Relaxed surfaces of CuTi4O2 (R-3m)

Miller indices refer to the conventional cell with roughly a = 3.0 Å, c = 32.9 Å. A slab's termination, or an adsorbate's site, needn't be the most stable one. Unless it was free, the lattice is the bulk crystal's, which may come from another functional.

A (1 0 -1 10) slab (12 Cu, 24 O and 48 Ti atoms), relaxed in r2SCAN with the first 34 atoms held:
84
Lattice="2.9398 0 0 0 28.4518 0 0 0 26.9598" pbc="T T F"
O 0 0.632 11.437
Ti 1.47 2.159 11.359
O 0 14.858 11.437
Ti 1.47 16.384 11.359
Ti 1.47 13.322 11.521
Ti 1.47 27.548 11.521
Cu 0 11.188 12.049
Cu 0 25.414 12.049
Ti 1.47 9.055 12.578
Ti 1.47 23.281 12.578
Ti 1.47 5.992 12.739
O 0 7.519 12.662
Ti 1.47 20.218 12.739
O 0 21.745 12.662
Ti 0 3.677 13.403
Ti 0 17.903 13.403
O 1.47 2.151 13.48
O 1.47 16.377 13.48
Ti 0 0.615 13.564
Ti 0 14.841 13.564
Cu 1.47 12.707 14.093
Cu 1.47 26.933 14.093
Ti 0 10.574 14.621
Ti 0 24.8 14.621
O 1.47 9.038 14.706
O 1.47 23.263 14.706
Ti 0 7.511 14.783
Ti 0 21.737 14.783
Ti 1.47 5.196 15.446
Ti 1.47 19.422 15.446
O 0 3.67 15.523
O 0 17.896 15.523
Ti 1.47 2.133 15.608
Ti 1.47 16.359 15.608
Cu 0 21.539 6.814
O 0 10.872 7.59
Cu 0 7.613 7.865
Ti 1.47 9.753 7.954
Ti 1.47 22.986 8.31
O 0 4.223 8.397
O 0 18.601 8.487
Ti 1.47 20.134 8.544
Ti 1.47 5.685 8.61
Ti 1.47 17.2 8.748
Ti 1.47 2.874 8.761
O 1.47 13.365 9.213
O 1.47 27.486 9.206
Ti 0 11.924 9.307
Ti 0 0.483 9.414
Ti 0 14.791 9.396
Ti 0 26.103 9.449
Cu 1.47 24.244 10.345
Ti 0 7.695 10.404
Cu 1.47 10.085 10.384
Ti 0 21.802 10.39
O 1.47 6.092 10.625
O 1.47 20.223 10.634
Ti 0 4.518 10.655
Ti 0 18.7 10.718
Cu 0 14.159 16.059
Cu 0 28.399 16.057
O 0 10.54 16.71
O 0 24.756 16.708
Ti 1.47 8.983 16.835
Ti 1.47 12.086 16.757
Ti 1.47 23.193 16.836
Ti 1.47 26.314 16.767
Ti 0 3.634 17.556
O 1.47 5.127 17.641
Ti 0 6.622 17.579
Ti 0 17.859 17.552
O 1.47 19.368 17.65
Ti 0 20.852 17.601
Cu 1.47 1.361 17.934
Cu 1.47 15.597 17.935
Ti 0 13.554 18.621
Ti 0 27.767 18.626
Ti 0 10.724 18.755
Ti 0 24.912 18.75
O 1.47 12.168 19.004
O 1.47 26.38 19.011
Ti 1.47 8.25 19.446
Ti 1.47 22.573 19.442
O 0 7.099 19.591
